Relaxed crystal structures

Co2IrPt (Cmcm), relaxed in r2SCAN:
{"group": "Cmcm", "cell": {"a": 5.414, "b": 9.08, "c": 4.247}, "sites": [["Pt", "4c", 0, 0.3431, 0.25], ["Ir", "4c", 0, 0.8385, 0.25], ["Co", "8g", 0.236, 0.0827, 0.25]]}

Co2IrPt (Pmma), relaxed in r2SCAN:
{"group": "Pmma", "cell": {"a": 4.222, "b": 2.69, "c": 9.179}, "sites": [["Ir", "2e", 0.25, 0, 0.0865], ["Pt", "2e", 0.25, 0, 0.5918], ["Co", "2f", 0.25, 0.5, 0.3269], ["Co", "2f", 0.25, 0.5, 0.8342]]}

Co2RhPt (Cmcm), relaxed in r2SCAN:
{"group": "Cmcm", "cell": {"a": 5.4, "b": 9.076, "c": 4.225}, "sites": [["Pt", "4c", 0, 0.3431, 0.25], ["Rh", "4c", 0, 0.8393, 0.25], ["Co", "8g", 0.2371, 0.0821, 0.25]]}

Co2RhIr (R3m), relaxed in r2SCAN:
{"group": "R3m", "cell": {"a": 2.641, "c": 25.057}, "sites": [["Ir", "3a", 0, 0, 0], ["Rh", "3a", 0, 0, 0.4248], ["Co", "3a", 0, 0, 0.8414], ["Co", "3a", 0, 0, 0.5834]]}

Co2RhPt (P2/m), relaxed in r2SCAN:
{"group": "P2/m", "cell": {"a": 4.554, "b": 2.675, "c": 8.626, "beta": 99.38}, "sites": [["Rh", "2m", 0.8549, 0, 0.1203], ["Co", "2n", 0.3752, 0.5, 0.1217], ["Pt", "2m", 0.2798, 0, 0.3736], ["Co", "2n", 0.7779, 0.5, 0.3663]]}

Co2RhPt (P2/m), relaxed in r2SCAN:
{"group": "P2/m", "cell": {"a": 4.557, "b": 2.684, "c": 8.46, "beta": 89.92}, "sites": [["Rh", "2m", 0.8167, 0, 0.122], ["Co", "2n", 0.3385, 0.5, 0.1213], ["Pt", "2m", 0.179, 0, 0.3722], ["Co", "2n", 0.6654, 0.5, 0.3715]]}
